Relaxed structures: P-3m1 Ge2Sb2Te5(0001) on F-43m InP(111)A

4 cells of Ge2Sb2Te5(0001) on 4 of InP(111)A, with [2-1-10] along [10-1]; the film is strained by −1.9% and −1.9% in the plane and +2.0% along its normal. The learned potential PET-MAD placed the film on the substrate, for up to three pairs of terminations. DFT then relaxed up to 6 Å on each side of the interface, with the rest of the substrate held and the rest of the film rigid, and the same atoms of each slab alone.

The interface (16 Ge, 28 In, 28 P, 16 Sb and 40 Te atoms), relaxed in r2SCAN+rVV10:
128
Lattice="8.3241 0 0 4.162 7.2089 0 0 0 71.68" pbc="T T F"
In 2.091 1.187 7.245
P 10.403 6.005 8.323
P 4.055 2.339 8.54
P 8.444 2.329 8.531
P 6.247 6.134 8.544
In 6.249 3.601 9.056
In 10.407 3.769 9.466
In 8.472 7.127 9.471
In 12.339 7.119 9.467
P 6.243 3.603 11.751
P 2.084 3.61 11.996
P 4.159 7.205 11.995
P 8.328 7.207 11.997
In 2.081 1.202 12.764
In 6.243 1.202 12.764
In 4.162 4.806 12.764
In 8.324 4.806 12.764
P 2.081 1.202 15.313
P 6.243 1.202 15.313
P 4.162 4.806 15.313
P 8.324 4.806 15.313
In 4.162 2.403 16.163
In 8.324 2.403 16.163
In 6.243 6.007 16.163
In 10.405 6.007 16.163
P 4.162 2.403 18.711
P 8.324 2.403 18.711
P 6.243 6.007 18.711
P 10.405 6.007 18.711
In 0 0 19.561
In 4.162 0 19.561
In 2.081 3.604 19.561
In 6.243 3.604 19.561
P 0 0 22.11
P 4.162 0 22.11
P 2.081 3.604 22.11
P 6.243 3.604 22.11
In 2.081 1.202 22.959
In 6.243 1.202 22.959
In 4.162 4.806 22.959
In 8.324 4.806 22.959
P 2.07 1.195 25.497
P 6.246 1.2 25.497
P 4.162 4.81 25.497
P 8.328 4.809 25.529
In 4.155 2.4 26.309
In 8.319 2.383 26.399
In 6.223 6.013 26.399
In 10.428 6.021 26.403
P 4.143 2.394 28.895
P 8.307 2.109 28.968
P 5.98 6.139 28.97
P 10.683 6.169 28.974
In 10.243 3.699 29.149
In 8.324 7.026 29.148
In 6.37 3.678 29.153
Te 4.171 7.179 32.183
Te 2.079 3.572 32.322
Te 6.245 3.571 32.32
Te 8.325 7.17 32.323
Sb 2.072 1.157 34.022
Sb 6.324 1.15 34.016
Sb 4.192 4.845 34.013
Sb 8.355 4.784 34.079
Te 4.168 2.372 36.086
Te 8.329 2.37 36.079
Te 6.247 5.976 36.078
Te 10.413 5.977 36.073
Ge 2.106 3.581 37.776
Ge 6.268 3.581 37.776
Ge 4.187 7.186 37.776
Ge 8.349 7.186 37.776
Te 2.106 1.181 39.526
Te 6.268 1.181 39.526
Te 4.187 4.785 39.526
Te 8.349 4.785 39.526
Ge 4.187 2.38 41.277
Ge 8.349 2.38 41.277
Ge 6.268 5.984 41.277
Ge 10.43 5.984 41.277
Te 2.106 3.583 42.968
Te 6.268 3.583 42.968
Te 4.187 7.188 42.968
Te 8.349 7.188 42.968
Sb 2.107 1.179 45.037
Sb 6.269 1.179 45.037
Sb 4.188 4.784 45.037
Sb 8.35 4.784 45.037
Te 4.187 2.382 46.776
Te 8.349 2.382 46.776
Te 6.268 5.986 46.776
Te 10.43 5.986 46.776
Te 2.105 3.583 49.959
Te 6.267 3.583 49.959
Te 4.186 7.188 49.959
Te 8.348 7.188 49.959
Sb 2.106 1.179 51.699
Sb 6.268 1.179 51.699
Sb 4.187 4.784 51.699
Sb 8.349 4.784 51.699
Te 4.186 2.382 53.768
Te 8.348 2.382 53.768
Te 6.267 5.986 53.768
Te 10.43 5.986 53.768
Ge 2.106 3.581 55.459
Ge 6.268 3.581 55.459
Ge 4.187 7.186 55.459
Ge 8.349 7.186 55.459
Te 2.106 1.181 57.209
Te 6.268 1.181 57.209
Te 4.187 4.785 57.209
Te 8.349 4.785 57.209
Ge 4.187 2.38 58.96
Ge 8.349 2.38 58.96
Ge 6.268 5.984 58.96
Ge 10.43 5.984 58.96
Te 2.108 3.586 60.648
Te 6.27 3.586 60.648
Te 4.189 7.19 60.648
Te 8.351 7.19 60.648
Sb 2.112 1.183 62.705
Sb 6.274 1.183 62.705
Sb 4.193 4.787 62.705
Sb 8.355 4.787 62.705
Te 4.19 2.385 64.447
Te 8.352 2.385 64.447
Te 6.271 5.989 64.447
Te 10.433 5.989 64.447

The strained slab of P-3m1 Ge2Sb2Te5(0001) alone (16 Ge, 16 Sb and 40 Te atoms), relaxed in r2SCAN+rVV10:
72
Lattice="8.3241 0 0 4.162 7.2089 0 0 0 46.08" pbc="T T F"
Te 2.065 3.553 6.959
Te 6.226 3.554 6.956
Te 4.145 7.158 6.96
Te 8.308 7.159 6.959
Sb 2.1 1.169 8.699
Sb 6.26 1.172 8.699
Sb 4.181 4.773 8.698
Sb 8.341 4.774 8.697
Te 4.147 2.354 10.748
Te 8.309 2.354 10.748
Te 6.228 5.958 10.748
Te 10.39 5.959 10.748
Ge 2.085 3.564 12.448
Ge 6.247 3.564 12.448
Ge 4.166 7.168 12.448
Ge 8.328 7.168 12.448
Te 2.085 1.163 14.199
Te 6.247 1.163 14.199
Te 4.166 4.767 14.199
Te 8.328 4.767 14.199
Ge 4.166 2.362 15.95
Ge 8.328 2.362 15.95
Ge 6.247 5.967 15.95
Ge 10.409 5.967 15.95
Te 2.085 3.566 17.64
Te 6.247 3.566 17.64
Te 4.166 7.17 17.64
Te 8.328 7.17 17.64
Sb 2.086 1.162 19.71
Sb 6.248 1.162 19.71
Sb 4.167 4.766 19.71
Sb 8.329 4.766 19.71
Te 4.166 2.364 21.449
Te 8.328 2.364 21.449
Te 6.247 5.969 21.449
Te 10.409 5.969 21.449
Te 2.084 3.566 24.632
Te 6.246 3.566 24.632
Te 4.165 7.17 24.632
Te 8.327 7.17 24.632
Sb 2.085 1.162 26.371
Sb 6.247 1.162 26.371
Sb 4.166 4.766 26.371
Sb 8.328 4.766 26.371
Te 4.165 2.364 28.44
Te 8.327 2.364 28.44
Te 6.246 5.969 28.44
Te 10.409 5.969 28.44
Ge 2.085 3.564 30.131
Ge 6.247 3.564 30.131
Ge 4.166 7.168 30.131
Ge 8.328 7.168 30.131
Te 2.085 1.163 31.882
Te 6.247 1.163 31.882
Te 4.166 4.767 31.882
Te 8.328 4.767 31.882
Ge 4.166 2.362 33.632
Ge 8.328 2.362 33.632
Ge 6.247 5.967 33.632
Ge 10.409 5.967 33.632
Te 2.087 3.568 35.32
Te 6.249 3.568 35.32
Te 4.168 7.172 35.32
Te 8.33 7.172 35.32
Sb 2.091 1.165 37.377
Sb 6.253 1.165 37.377
Sb 4.172 4.77 37.377
Sb 8.334 4.77 37.377
Te 4.169 2.367 39.12
Te 8.331 2.367 39.12
Te 6.25 5.971 39.12
Te 10.412 5.971 39.12

The interface (16 Ge, 28 In, 28 P, 16 Sb and 40 Te atoms), relaxed in r2SCAN+rVV10:
128
Lattice="8.3241 0 0 4.162 7.2089 0 0 0 71.68" pbc="T T F"
P 4.209 2.432 7.589
P 8.28 2.431 7.586
P 6.242 5.951 7.586
In 0.385 0.223 8.687
In 3.786 0.215 8.679
In 2.081 3.165 8.686
In 6.245 3.604 8.662
P 6.245 3.603 11.223
P 10.407 3.626 11.196
P 8.344 7.197 11.195
P 12.468 7.197 11.197
In 6.243 1.217 12.047
In 4.178 4.798 12.046
In 8.311 4.798 12.046
In 2.082 1.201 12.062
P 2.081 1.202 14.602
P 6.243 1.202 14.602
P 4.162 4.806 14.602
P 8.324 4.806 14.602
In 4.162 2.403 15.452
In 8.324 2.403 15.452
In 6.243 6.007 15.452
In 10.405 6.007 15.452
P 4.162 2.403 18.001
P 8.324 2.403 18.001
P 6.243 6.007 18.001
P 10.405 6.007 18.001
In 0 0 18.85
In 4.162 0 18.85
In 2.081 3.604 18.85
In 6.243 3.604 18.85
P 0 0 21.399
P 4.162 0 21.399
P 2.081 3.604 21.399
P 6.243 3.604 21.399
In 2.081 1.202 22.249
In 6.243 1.202 22.249
In 4.162 4.806 22.249
In 8.324 4.806 22.249
P 2.081 1.202 24.797
P 6.243 1.202 24.797
P 4.162 4.806 24.797
P 8.324 4.806 24.797
In 4.175 2.407 25.64
In 8.318 2.411 25.58
In 6.244 6.008 25.681
In 10.395 5.995 25.678
P 8.281 2.291 28.085
P 4.278 2.437 28.198
P 10.285 5.869 28.256
P 6.251 6.064 28.262
In 2.057 3.403 28.959
In 6.364 3.65 29.043
In 12.361 7.08 29.041
In 4.166 0.084 29.187
Te 2.05 1.534 31.25
P 7.867 1.036 31.265
Te 7.283 4.237 31.805
Te 5.2 0.375 31.927
Te 3.375 4.494 32.117
Sb 12.128 6.922 33.444
Sb 6.786 6.625 33.532
Sb 5.329 2.865 33.622
Sb 9.639 3.263 33.884
Te 3.205 1.782 35.632
Te 9.493 5.442 35.797
Te 7.413 1.878 35.855
Te 5.379 5.308 35.857
Ge 1.16 0.6 37.466
Ge 5.322 0.6 37.466
Ge 3.241 4.204 37.466
Ge 7.403 4.204 37.466
Te 5.322 3 39.217
Te 9.484 3 39.217
Te 7.403 6.605 39.217
Te 11.565 6.605 39.217
Ge 3.242 1.801 40.968
Ge 7.404 1.801 40.968
Ge 5.323 5.405 40.968
Ge 9.485 5.405 40.968
Te 1.161 0.598 42.658
Te 5.322 0.598 42.658
Te 3.241 4.202 42.658
Te 7.403 4.202 42.658
Sb 5.324 3.002 44.728
Sb 9.486 3.002 44.728
Sb 7.405 6.606 44.728
Sb 11.567 6.606 44.728
Te 3.242 1.799 46.467
Te 7.404 1.799 46.467
Te 5.323 5.404 46.467
Te 9.485 5.404 46.467
Te 1.16 0.598 49.65
Te 5.322 0.598 49.65
Te 3.241 4.202 49.65
Te 7.403 4.202 49.65
Sb 5.322 3.002 51.389
Sb 9.484 3.002 51.389
Sb 7.403 6.606 51.389
Sb 11.565 6.606 51.389
Te 3.241 1.799 53.458
Te 7.403 1.799 53.458
Te 5.322 5.404 53.458
Te 9.484 5.404 53.458
Ge 1.16 0.6 55.149
Ge 5.322 0.6 55.149
Ge 3.241 4.204 55.149
Ge 7.403 4.204 55.149
Te 5.322 3 56.9
Te 9.484 3 56.9
Te 7.403 6.605 56.9
Te 11.565 6.605 56.9
Ge 3.242 1.801 58.65
Ge 7.404 1.801 58.65
Ge 5.323 5.405 58.65
Ge 9.485 5.405 58.65
Te 1.162 0.595 60.339
Te 5.324 0.595 60.339
Te 3.243 4.2 60.339
Te 7.405 4.2 60.339
Sb 5.329 2.998 62.395
Sb 9.491 2.998 62.395
Sb 7.41 6.603 62.395
Sb 11.572 6.603 62.395
Te 3.244 1.796 64.138
Te 7.406 1.796 64.138
Te 5.325 5.401 64.138
Te 9.487 5.401 64.138
